Relaxed structures from a DFT study of interstitial H in amorphous In-Ga-Zn oxide (In:Ga:Zn = 3:1:1)

They can include metastable forms and reference structures, such as a clean host or a free molecule. Learned potentials proposed many of the starting structures, and made any amorphous part.

A periodic cell (Ga14HIn42O98Zn14, charge +1), relaxed in r2SCAN:
169
Lattice="12.9138 0 0 0 12.9138 0 0 0 12.9138" pbc="T T T"
In 5.016 7.321 0.042
In 4.822 10.644 0.127
O 3.771 12.476 0.217
O 11.295 1.838 0.381
O 4.055 2.452 0.426
O 8.677 9.734 0.446
Ga 5.112 0.824 0.455
Ga 9.411 1.479 0.45
O 1.101 5.926 0.635
In 1.987 2.462 0.73
O 11.664 8.353 0.684
O 11.377 4.855 0.996
Zn 2.387 9.03 0.968
In 0.031 12.735 0.98
O 8.535 6.094 1.074
O 5.977 5.176 1.165
O 1.096 10.825 1.217
O 6.453 11.79 1.168
Ga 2.785 5.852 1.308
O 6.221 8.39 1.511
O 11.347 11.236 1.638
Ga 11.81 3.135 1.678
O 3.671 7.364 1.72
Ga 12.562 9.676 1.721
O 6.094 1.543 1.796
In 12.389 6.614 1.777
O 1.86 0.635 1.994
O 3.826 10.139 1.967
In 5.19 3.484 2.124
O 1.059 8.303 2.142
O 8.953 1.146 2.186
O 0.673 3.136 2.169
O 3.162 4.319 2.216
In 7.482 10.067 2.162
Ga 7.318 0.232 2.448
In 2.764 11.781 2.494
In 7.101 6.579 2.551
O 12.093 0.645 2.778
In 4.683 8.601 3.143
O 8.394 11.665 3.1
In 10.316 12.513 3.18
O 10.882 3.202 3.261
O 8.358 8.448 3.349
In 9.772 4.898 3.478
O 12.041 9.256 3.459
O 11.036 6.595 3.604
O 7.799 4.96 3.654
O 0.832 6.055 3.657
In 0.897 0.885 3.872
In 1.937 4.128 3.917
Ga 1.446 7.833 3.889
O 6.046 10.025 3.986
O 5.272 3.324 4.131
O 5.867 7.132 4.121
O 1.198 11.57 4.109
In 10.238 8.625 4.206
O 6.698 0.616 4.261
O 3.873 12.421 4.343
O 3.183 7.91 4.433
O 2.483 2.119 4.529
Zn 4.475 1.616 4.654
O 10.763 10.916 4.76
Ga 12.666 10.435 4.861
O 10.008 0.783 4.987
Zn 8.223 1.441 5.073
Zn 6.722 4.244 5.078
In 5.901 11.802 5.064
In 12.263 5.676 5.225
In 11.356 2.464 5.263
O 0.269 3.759 5.279
O 0.693 8.735 5.319
In 7.291 8.825 5.292
O 10.459 4.569 5.556
In 4.372 6.619 5.603
O 2.995 4.854 5.691
O 0.06 1.141 5.833
In 2.447 11.553 5.853
O 9.201 8.172 6.009
O 8.081 3.125 6.059
O 7.675 10.963 6.156
Zn 1.47 2.455 6.265
In 9.705 11.806 6.307
O 5.09 1.876 6.538
O 5.739 5.244 6.484
O 5.785 8.108 6.597
O 0.155 11.087 6.562
H 8.898 6.397 6.709
O 2.881 9.768 6.698
O 0.36 6.498 6.802
Ga 1.641 8.369 6.901
O 4.936 11.759 6.952
In 4.339 3.836 7.193
Ga 9.535 4.139 7.211
O 8.355 0.506 7.313
Zn 1.869 5.304 7.294
O 8.461 5.73 7.284
O 3.04 7.125 7.292
O 10.968 2.721 7.442
O 2.169 12.778 7.468
In 6.976 2.145 7.617
In 4.69 9.649 7.601
O 2.703 2.514 7.664
Zn 6.709 6.671 7.666
O 10.898 12.888 7.697
In 0.084 0.052 7.76
O 10.293 10.367 7.858
In 3.989 0.654 7.973
Zn 9.398 8.712 7.961
Zn 12.267 9.98 8.021
In 7.072 11.832 8.165
Ga 9.86 1.38 8.311
O 10.746 5.074 8.528
O 0.666 8.639 8.453
O 8.731 2.904 8.693
O 6.392 10.006 8.657
O 5.775 3.382 8.811
O 0.579 4.562 8.813
O 3.277 4.864 8.782
In 12.58 6.648 8.796
O 5.954 0.611 8.868
Ga 11.913 3.576 8.955
O 8.012 7.785 8.985
Ga 3.694 6.737 9.054
O 10.898 7.835 9.15
O 0.139 1.882 9.305
O 5.55 6.537 9.302
O 12.508 11.526 9.341
O 4.135 8.714 9.431
In 2.023 3.03 9.573
In 9.388 6.335 9.63
In 10.353 11.67 9.627
Zn 6.344 4.905 9.909
O 8.302 11.81 9.861
O 10.296 0.976 10.117
O 3.465 1.402 10.129
O 2.223 7.067 10.148
In 6.324 8.595 10.136
In 5.513 1.976 10.425
In 2.418 9.165 10.536
Zn 9.251 3.112 10.604
O 8.188 4.907 10.633
O 11.266 3.513 10.783
O 2.161 11.329 10.768
O 12.51 6.297 10.969
O 10.511 10.057 11.046
Ga 0.335 11.137 10.986
In 12.059 1.459 11.23
In 11.594 8.261 11.341
O 0.481 9.338 11.391
Zn 2.682 0.127 11.472
O 5.845 3.79 11.5
In 1.531 5.74 11.515
O 2.106 3.71 11.592
O 10.004 6.829 11.646
O 6.185 10.256 11.571
In 7.411 11.92 11.729
O 6.125 0.654 11.848
O 6.738 7.306 11.792
Zn 11.209 5.133 11.989
O 12.097 12.22 11.986
Zn 4.057 4.017 12.059
O 1.066 1.114 12.298
O 3.611 8.972 12.356
O 8.662 2.885 12.466
O 3.597 5.825 12.473
O 9.117 12.704 12.628
In 7.535 4.653 12.692
In 8.565 7.79 12.796
In 10.284 10.994 12.836

A periodic cell (Ga14HIn42O98Zn14, charge +1), relaxed in HSE06:
169
Lattice="12.9138 0 0 0 12.9138 0 0 0 12.9138" pbc="T T T"
In 4.993 7.392 0.027
In 4.848 10.689 0.148
O 3.8 12.501 0.155
Ga 5.109 0.853 0.44
Ga 9.407 1.459 0.434
O 11.277 1.851 0.364
O 4.03 2.468 0.455
O 8.714 9.672 0.472
O 1.135 5.94 0.635
In 1.974 2.414 0.72
O 11.701 8.317 0.685
O 11.422 4.854 0.979
O 8.485 6.081 1.04
Zn 2.392 9.063 1.004
In 0.044 12.685 0.973
O 5.995 5.1 1.198
O 6.46 11.77 1.199
Ga 2.814 5.867 1.32
O 1.094 10.797 1.253
O 6.227 8.38 1.518
O 11.344 11.205 1.62
Ga 11.813 3.133 1.664
O 3.665 7.406 1.708
Ga 12.547 9.648 1.737
O 6.072 1.524 1.808
In 12.417 6.594 1.776
O 1.864 0.589 1.991
O 3.845 10.172 1.985
O 0.683 3.108 2.147
O 8.946 1.118 2.161
In 5.173 3.459 2.156
O 1.055 8.296 2.169
In 7.503 10.049 2.155
O 3.184 4.367 2.268
Ga 7.315 0.207 2.445
In 7.082 6.551 2.539
In 2.741 11.753 2.565
O 12.096 0.611 2.741
In 4.695 8.603 3.143
O 8.418 11.644 3.077
In 10.318 12.508 3.177
O 10.904 3.202 3.26
O 8.351 8.441 3.367
In 9.776 4.862 3.535
O 12.015 9.242 3.479
O 11.037 6.555 3.614
O 7.821 4.991 3.684
O 0.831 6.051 3.663
In 0.875 0.901 3.845
In 1.945 4.131 3.926
Ga 1.452 7.825 3.904
O 6.052 10.018 3.996
O 5.287 3.293 4.146
O 5.835 7.101 4.088
O 1.178 11.581 4.125
In 10.233 8.568 4.193
O 6.709 0.573 4.261
O 3.191 7.918 4.429
O 3.85 12.396 4.389
O 2.468 2.112 4.505
Zn 4.456 1.615 4.684
O 10.786 10.949 4.761
Ga 12.653 10.436 4.867
O 10.011 0.791 4.972
Zn 8.213 1.41 5.111
Zn 6.721 4.247 5.086
In 5.885 11.788 5.063
In 12.271 5.643 5.215
In 11.352 2.451 5.279
O 0.271 3.74 5.254
O 0.712 8.748 5.323
In 7.312 8.854 5.293
O 10.473 4.536 5.576
In 4.371 6.623 5.591
O 2.994 4.861 5.689
O 0.058 1.135 5.818
In 2.4 11.556 5.875
O 9.209 8.177 5.998
O 8.067 3.117 6.076
O 7.692 10.969 6.145
Zn 1.48 2.435 6.251
In 9.715 11.796 6.303
O 5.718 5.254 6.48
O 5.076 1.89 6.562
O 5.797 8.126 6.567
O 0.172 11.088 6.566
H 8.895 6.388 6.701
O 2.892 9.797 6.721
O 0.326 6.471 6.792
Ga 1.655 8.397 6.906
O 4.983 11.769 6.971
In 4.332 3.855 7.207
Ga 9.524 4.13 7.228
O 8.344 0.518 7.297
Zn 1.866 5.327 7.287
O 8.452 5.723 7.264
O 3.041 7.147 7.285
O 10.96 2.715 7.459
O 2.165 12.813 7.459
In 6.968 2.154 7.631
In 4.708 9.655 7.592
O 2.695 2.54 7.665
Zn 6.705 6.685 7.655
O 10.893 12.889 7.674
In 0.073 0.055 7.756
O 10.299 10.366 7.856
In 3.986 0.669 7.974
Zn 9.413 8.701 7.957
Zn 12.276 9.981 8.023
In 7.059 11.846 8.135
Ga 9.854 1.368 8.316
O 0.642 8.603 8.428
O 10.711 5.064 8.55
O 6.411 10.012 8.638
O 8.727 2.888 8.705
O 5.772 3.396 8.81
O 0.555 4.565 8.807
O 3.26 4.892 8.769
In 12.544 6.635 8.773
O 5.95 0.624 8.872
Ga 11.902 3.57 8.964
Ga 3.698 6.759 9.048
O 8.013 7.781 8.986
O 10.886 7.818 9.155
O 0.138 1.886 9.315
O 5.547 6.553 9.287
O 12.5 11.536 9.329
O 4.145 8.75 9.422
In 2.007 3.05 9.564
In 9.375 6.342 9.649
In 10.352 11.658 9.616
O 8.304 11.826 9.814
Zn 6.326 4.924 9.926
O 10.323 0.936 10.103
O 3.463 1.417 10.108
In 6.327 8.631 10.123
O 2.292 7.101 10.206
In 5.494 1.992 10.411
Zn 9.243 3.145 10.606
In 2.452 9.19 10.566
O 8.172 4.929 10.662
O 2.142 11.327 10.746
O 11.256 3.501 10.781
O 12.533 6.307 10.953
Ga 0.319 11.128 10.968
O 10.541 10.069 11.051
In 12.054 1.447 11.231
In 11.606 8.258 11.346
Zn 2.684 0.12 11.442
O 0.486 9.334 11.36
O 5.825 3.786 11.495
In 1.55 5.763 11.521
O 2.113 3.737 11.568
O 10.014 6.842 11.642
O 6.191 10.31 11.567
In 7.4 11.975 11.656
O 6.147 0.709 11.847
O 6.702 7.375 11.779
Zn 11.236 5.138 11.977
O 12.112 12.215 11.992
Zn 4.05 4.031 12.09
O 1.062 1.105 12.29
O 3.627 9.032 12.377
O 8.645 2.86 12.457
O 3.629 5.845 12.498
O 9.102 12.684 12.602
In 7.514 4.599 12.712
In 8.542 7.76 12.774
In 10.258 10.981 12.838

A periodic cell (Ga14In42O98Zn14), relaxed in r2SCAN:
168
Lattice="12.9138 0 0 0 12.9138 0 0 0 12.9138" pbc="T T T"
In 5.014 7.322 -0.001
In 4.826 10.644 0.089
O 3.774 12.483 0.215
Ga 5.135 0.823 0.423
O 11.33 1.826 0.376
O 4.068 2.45 0.401
O 8.688 9.722 0.424
Ga 9.444 1.456 0.46
O 1.112 5.93 0.607
In 1.997 2.475 0.708
O 11.676 8.378 0.652
Zn 2.393 9.031 0.936
O 11.356 4.875 0.971
In 0.024 12.761 0.975
O 8.552 6.101 1.083
O 6.453 11.796 1.142
O 5.972 5.185 1.158
O 1.106 10.849 1.205
Ga 2.799 5.839 1.279
O 6.211 8.392 1.479
O 11.349 11.248 1.631
O 6.137 1.555 1.744
Ga 11.809 3.154 1.657
In 12.401 6.635 1.732
O 3.668 7.363 1.686
Ga 12.576 9.696 1.698
O 3.824 10.145 1.929
O 1.833 0.669 1.988
O 0.672 3.188 2.121
In 5.187 3.476 2.089
O 1.065 8.313 2.114
In 7.478 10.065 2.125
O 8.987 1.126 2.192
O 3.16 4.313 2.201
Ga 7.338 0.237 2.431
In 2.785 11.821 2.424
In 7.098 6.594 2.537
O 12.097 0.647 2.785
In 4.679 8.609 3.105
O 8.39 11.649 3.083
O 10.877 3.241 3.237
In 10.318 12.512 3.178
In 9.773 4.958 3.338
O 8.356 8.447 3.305
O 12.061 9.292 3.437
O 11.044 6.636 3.543
O 7.804 4.96 3.625
O 0.829 6.066 3.625
In 0.882 0.846 3.906
In 1.898 4.125 3.888
Ga 1.449 7.842 3.863
O 6.043 10.025 3.954
O 5.267 3.298 4.091
O 5.861 7.151 4.097
O 1.252 11.573 4.131
O 6.73 0.629 4.233
In 10.239 8.677 4.157
O 3.918 12.485 4.216
O 3.185 7.924 4.405
O 2.437 2.126 4.525
Zn 4.447 1.605 4.611
O 10.765 10.94 4.729
Ga 12.694 10.442 4.858
O 10.02 0.799 4.967
Zn 6.729 4.207 5.033
In 5.931 11.814 5.015
Zn 8.228 1.419 5.127
In 12.243 5.723 5.186
In 11.29 2.509 5.271
O 0.215 3.788 5.271
O 0.678 8.719 5.296
In 7.295 8.827 5.266
O 10.417 4.649 5.498
O 2.972 4.856 5.648
In 4.371 6.624 5.576
O 12.91 1.186 5.843
In 2.606 11.562 5.812
O 9.224 8.282 5.95
O 8.085 3.141 6.079
O 7.646 10.955 6.143
Zn 1.42 2.484 6.258
In 9.721 11.808 6.297
O 5.731 5.233 6.4
O 5.075 1.866 6.491
O 5.81 8.097 6.59
O 0.087 11.075 6.562
O 2.828 9.748 6.695
O 0.37 6.508 6.769
O 4.759 11.726 6.779
Ga 1.616 8.332 6.885
In 4.331 3.832 7.133
Ga 9.504 4.322 7.12
O 8.32 0.481 7.203
Zn 1.867 5.306 7.273
O 3.054 7.117 7.267
O 2.14 12.79 7.393
O 10.735 2.787 7.486
In 6.961 2.146 7.603
O 2.69 2.515 7.623
Zn 6.783 6.628 7.603
In 4.659 9.623 7.554
In 0.062 0.026 7.72
O 10.87 0.012 7.692
O 10.295 10.385 7.848
In 3.953 0.664 7.935
O 8.243 5.382 7.892
Zn 9.427 8.7 7.891
Zn 12.268 9.95 8.017
In 7.116 11.835 8.144
Ga 9.788 1.343 8.4
O 10.838 5.15 8.467
O 0.671 8.609 8.456
O 3.27 4.854 8.733
O 6.26 10.117 8.685
O 5.899 0.553 8.795
O 5.715 3.366 8.762
O 0.576 4.546 8.784
In 12.541 6.623 8.762
Ga 11.875 3.588 8.929
O 8.478 2.487 9.047
Ga 3.737 6.706 9.03
O 8.015 7.89 8.951
O 10.892 7.858 9.122
O 0.122 1.903 9.25
O 5.588 6.505 9.267
O 12.545 11.505 9.325
O 4.142 8.68 9.397
In 2.022 3.035 9.534
In 9.328 6.326 9.552
In 10.391 11.646 9.624
Zn 6.491 4.857 9.783
O 8.327 11.826 9.835
O 3.471 1.408 10.097
O 2.267 7.04 10.136
In 6.324 8.593 10.077
O 10.408 0.856 10.157
In 5.558 1.956 10.363
In 2.421 9.138 10.49
Zn 9.21 3.102 10.696
O 8.235 4.911 10.728
O 11.231 3.506 10.756
O 2.194 11.317 10.761
O 12.514 6.291 10.948
O 10.514 10.053 11.038
Ga 0.367 11.13 10.979
In 12.101 1.457 11.206
In 11.595 8.258 11.29
Zn 2.701 0.134 11.438
O 5.873 3.767 11.448
O 0.498 9.324 11.369
In 1.534 5.729 11.486
O 2.119 3.705 11.562
O 10.002 6.843 11.593
O 6.211 10.238 11.562
In 7.428 11.908 11.7
O 6.113 0.621 11.798
O 6.739 7.317 11.762
Zn 11.166 5.15 11.946
Zn 4.085 4.003 11.985
O 12.135 12.192 11.995
O 1.087 1.122 12.267
O 3.614 8.971 12.321
O 3.613 5.801 12.453
O 8.683 2.895 12.569
O 9.117 12.689 12.637
In 7.515 4.645 12.703
In 8.566 7.779 12.755
In 10.299 10.984 12.827

A periodic cell (Ga14HIn42O98Zn14, charge -1), relaxed in r2SCAN:
169
Lattice="12.9138 0 0 0 12.9138 0 0 0 12.9138" pbc="T T T"
In 5.027 7.295 0.067
In 4.762 10.616 0.109
O 3.741 12.469 0.215
Ga 5.092 0.818 0.403
O 11.184 1.861 0.36
O 4.08 2.465 0.38
O 8.649 9.85 0.415
Ga 9.255 1.722 0.491
O 1.119 5.944 0.601
In 2.02 2.481 0.715
O 11.638 8.358 0.693
O 8.704 3.501 0.88
O 11.338 4.865 0.999
Zn 2.339 8.987 0.985
In 0.101 12.691 0.972
O 8.545 6.289 1.109
O 5.94 5.293 1.168
O 1.082 10.781 1.249
O 6.407 11.766 1.163
Ga 2.802 5.817 1.278
O 6.177 8.43 1.518
O 6.126 1.538 1.703
O 3.623 7.362 1.72
O 11.38 11.307 1.664
In 12.397 6.574 1.758
Ga 12.5 9.662 1.771
Ga 11.847 2.755 1.881
O 1.847 0.63 2.014
O 3.787 10.12 1.959
O 0.703 3.182 2.125
In 5.247 3.502 2.058
O 3.182 4.296 2.201
O 0.988 8.303 2.186
In 7.454 10.074 2.17
O 8.925 1.173 2.289
Ga 7.301 0.195 2.403
In 9.633 4.755 2.413
In 2.768 11.778 2.509
In 7.109 6.646 2.618
O 12.097 0.845 2.68
O 8.387 11.656 3.091
In 4.645 8.607 3.152
In 10.31 12.593 3.17
O 10.887 3.322 3.32
O 8.294 8.463 3.351
O 10.97 6.453 3.464
O 11.881 9.289 3.498
O 7.964 5.051 3.613
O 0.799 6.019 3.64
In 0.886 0.86 3.914
In 1.911 4.121 3.894
Ga 1.408 7.779 3.909
O 6.008 10.043 4.005
O 5.366 3.326 4.059
O 5.808 7.145 4.127
In 10.197 8.306 4.135
O 1.186 11.576 4.121
O 6.654 0.625 4.189
O 3.862 12.429 4.28
O 3.147 7.885 4.437
O 2.487 2.118 4.511
Zn 4.494 1.648 4.587
Zn 8.22 1.673 4.678
O 10.9 11.245 4.741
Ga 12.62 10.455 4.876
O 9.937 0.895 4.977
Zn 6.839 4.319 4.984
In 12.099 5.58 5.135
In 5.882 11.842 5.072
O 0.255 3.739 5.253
O 0.635 8.714 5.296
In 7.298 8.908 5.324
In 11.255 2.554 5.352
In 4.359 6.598 5.602
O 3.001 4.818 5.663
O 0.02 1.153 5.823
O 10.422 4.529 5.778
In 2.499 11.51 5.862
O 8.032 3.085 5.994
O 9.209 8.278 5.974
O 7.626 10.998 6.185
Zn 1.445 2.459 6.251
In 9.689 11.886 6.268
O 5.758 5.23 6.398
O 5.094 1.82 6.476
O 5.816 8.108 6.617
O 0.193 11.031 6.581
O 0.305 6.428 6.721
O 2.825 9.684 6.692
O 4.714 11.703 6.825
Ga 1.585 8.288 6.873
In 4.386 3.799 7.134
Zn 1.846 5.272 7.25
O 3.021 7.064 7.286
O 8.427 0.402 7.447
Ga 9.496 4.217 7.367
In 7.033 2.05 7.511
O 2.154 12.759 7.461
O 2.721 2.486 7.616
O 11.034 2.684 7.569
Zn 6.785 6.65 7.606
In 4.643 9.622 7.58
In 0.097 0.014 7.741
O 10.955 12.864 7.66
O 10.281 10.381 7.819
In 3.99 0.629 7.925
Zn 9.437 8.686 7.917
O 8.198 5.4 7.996
Zn 12.267 9.933 8.004
In 7.183 11.784 8.281
Ga 9.935 1.332 8.356
O 0.636 8.553 8.438
O 10.813 5.09 8.632
O 8.75 2.783 8.713
O 5.827 3.29 8.732
O 3.32 4.801 8.737
In 12.504 6.587 8.735
O 6.236 10.098 8.726
O 5.955 0.537 8.79
O 0.617 4.544 8.828
Ga 11.95 3.55 9.002
Ga 3.744 6.657 9.043
O 8.027 7.921 9.02
O 10.884 7.852 9.14
O 5.605 6.472 9.29
O 12.54 11.455 9.333
O 0.198 1.863 9.373
O 4.137 8.644 9.411
In 2.068 3.004 9.541
In 9.324 6.342 9.62
In 10.383 11.597 9.612
Zn 6.605 4.81 9.693
O 8.34 11.68 10.006
O 10.404 0.812 10.115
O 3.502 1.377 10.102
O 2.272 7.002 10.141
In 6.302 8.563 10.114
In 5.58 1.931 10.363
In 2.43 9.094 10.528
Zn 9.238 3.017 10.614
O 11.235 3.453 10.809
O 8.316 4.805 10.782
O 2.179 11.288 10.787
O 12.487 6.263 10.962
Ga 0.348 11.084 10.981
O 10.574 10.069 11.115
In 12.06 1.437 11.268
In 11.601 8.237 11.339
Zn 2.686 0.117 11.432
O 5.91 3.761 11.434
O 0.509 9.285 11.388
In 1.513 5.699 11.481
O 2.146 3.691 11.568
O 9.975 6.865 11.627
O 6.169 10.185 11.612
O 6.077 0.562 11.791
H 8.588 2.072 11.779
O 6.761 7.275 11.806
In 7.424 11.843 11.864
Zn 4.114 4.018 11.952
Zn 11.169 5.105 11.99
O 12.148 12.195 12.001
O 1.081 1.109 12.322
O 3.577 8.93 12.364
O 3.617 5.797 12.458
In 7.487 4.777 12.7
In 8.577 7.91 12.741
In 10.296 11.121 12.847
O 9.031 12.769 12.829

A periodic cell (Ga14HIn42O98Zn14, charge -1), relaxed in HSE06:
169
Lattice="12.9138 0 0 0 12.9138 0 0 0 12.9138" pbc="T T T"
In 5.015 7.316 0.075
In 4.807 10.633 0.146
O 3.776 12.473 0.186
Ga 5.092 0.84 0.403
O 11.198 1.844 0.357
O 4.054 2.47 0.407
Ga 9.275 1.687 0.463
O 8.697 9.774 0.456
O 1.127 5.956 0.595
In 2.003 2.453 0.706
O 11.673 8.362 0.682
O 8.727 3.465 0.878
O 11.305 4.957 0.985
Zn 2.354 9.001 1.026
In 0.114 12.652 0.959
O 8.502 6.262 1.082
O 5.943 5.245 1.173
O 6.437 11.751 1.179
Ga 2.799 5.827 1.288
O 1.085 10.764 1.284
O 6.178 8.427 1.528
O 11.379 11.299 1.647
O 6.105 1.528 1.725
In 12.405 6.584 1.748
O 3.608 7.383 1.717
Ga 12.49 9.651 1.791
Ga 11.859 2.643 1.923
O 1.841 0.591 2.018
O 3.812 10.136 1.983
O 0.7 3.156 2.102
In 5.219 3.495 2.076
O 8.941 1.096 2.225
O 3.177 4.321 2.229
O 0.976 8.299 2.212
In 7.482 10.05 2.168
Ga 7.302 0.175 2.404
In 9.65 4.732 2.383
In 2.756 11.755 2.543
In 7.11 6.622 2.619
O 12.109 0.803 2.679
O 8.39 11.627 3.106
In 4.658 8.592 3.158
In 10.301 12.57 3.169
O 10.895 3.303 3.305
O 8.28 8.438 3.378
O 10.999 6.448 3.479
O 11.841 9.304 3.515
O 8.008 5.059 3.607
O 0.814 6.005 3.64
In 0.89 0.838 3.918
In 1.908 4.113 3.898
Ga 1.416 7.759 3.92
O 6.016 10.019 4.026
O 5.381 3.315 4.058
O 5.739 7.052 4.063
In 10.189 8.26 4.131
O 1.193 11.572 4.146
O 6.655 0.591 4.191
O 3.854 12.404 4.294
O 3.151 7.901 4.445
O 2.479 2.106 4.498
Zn 4.489 1.666 4.614
Zn 8.185 1.623 4.773
O 10.933 11.297 4.757
Ga 12.62 10.448 4.882
O 9.932 0.904 4.959
Zn 6.849 4.329 4.973
In 12.106 5.55 5.121
In 5.868 11.824 5.062
O 0.253 3.716 5.227
O 0.644 8.709 5.292
In 7.338 8.96 5.347
In 11.248 2.545 5.358
In 4.349 6.585 5.586
O 2.997 4.814 5.664
O 0.013 1.146 5.809
O 10.438 4.505 5.787
In 2.519 11.509 5.866
O 8.004 3.086 6.012
O 9.23 8.312 5.971
Zn 1.448 2.442 6.243
O 7.638 11.026 6.177
In 9.699 11.893 6.273
O 5.743 5.232 6.396
O 5.084 1.844 6.5
O 5.835 8.118 6.571
O 0.194 11.004 6.588
O 0.273 6.393 6.706
O 2.832 9.704 6.713
O 4.726 11.709 6.825
Ga 1.593 8.311 6.87
In 4.378 3.818 7.152
Zn 1.839 5.29 7.248
O 3.021 7.082 7.277
O 8.418 0.43 7.432
Ga 9.513 4.226 7.383
O 2.147 12.797 7.415
In 7.027 2.082 7.545
O 2.713 2.508 7.626
O 11.039 2.689 7.584
Zn 6.773 6.642 7.601
In 4.66 9.613 7.561
O 10.951 12.88 7.645
In 0.086 12.886 7.696
O 10.27 10.399 7.826
In 3.98 0.647 7.919
Zn 9.435 8.695 7.929
O 8.225 5.427 7.98
Zn 12.251 9.916 8.014
In 7.17 11.813 8.254
Ga 9.935 1.341 8.358
O 0.602 8.511 8.403
O 8.754 2.794 8.717
O 5.817 3.308 8.749
O 3.307 4.826 8.73
O 10.803 5.084 8.658
In 12.471 6.577 8.707
O 6.255 10.107 8.686
O 5.942 0.553 8.789
O 0.606 4.558 8.835
Ga 11.953 3.547 9.024
Ga 3.741 6.679 9.037
O 8.017 7.933 9.033
O 10.871 7.843 9.13
O 5.595 6.489 9.274
O 12.531 11.463 9.314
O 0.198 1.894 9.408
O 4.148 8.68 9.403
In 2.053 3.022 9.542
In 9.304 6.352 9.618
In 10.379 11.605 9.611
Zn 6.557 4.834 9.744
O 8.336 11.703 9.959
O 10.424 0.803 10.103
O 3.495 1.384 10.089
In 6.302 8.612 10.104
O 2.331 7.035 10.196
In 5.55 1.942 10.356
Zn 9.239 3.056 10.613
In 2.475 9.118 10.572
O 11.228 3.455 10.824
O 8.282 4.831 10.805
O 2.17 11.287 10.765
O 12.499 6.284 10.946
Ga 0.341 11.078 10.952
O 10.594 10.082 11.103
In 12.061 1.43 11.269
In 11.606 8.244 11.33
O 0.515 9.284 11.342
Zn 2.695 0.104 11.424
O 5.89 3.748 11.445
In 1.515 5.721 11.48
O 2.145 3.715 11.557
O 9.971 6.893 11.603
O 6.175 10.254 11.598
O 6.099 0.621 11.8
H 8.588 2.066 11.768
O 6.712 7.353 11.792
In 7.418 11.902 11.799
Zn 4.103 4.031 11.987
Zn 11.177 5.132 11.979
O 12.167 12.185 11.997
O 1.084 1.096 12.324
O 3.605 8.971 12.393
O 3.629 5.811 12.484
In 7.48 4.705 12.729
In 8.546 7.871 12.72
In 10.285 11.084 12.847
O 9.05 12.736 12.755
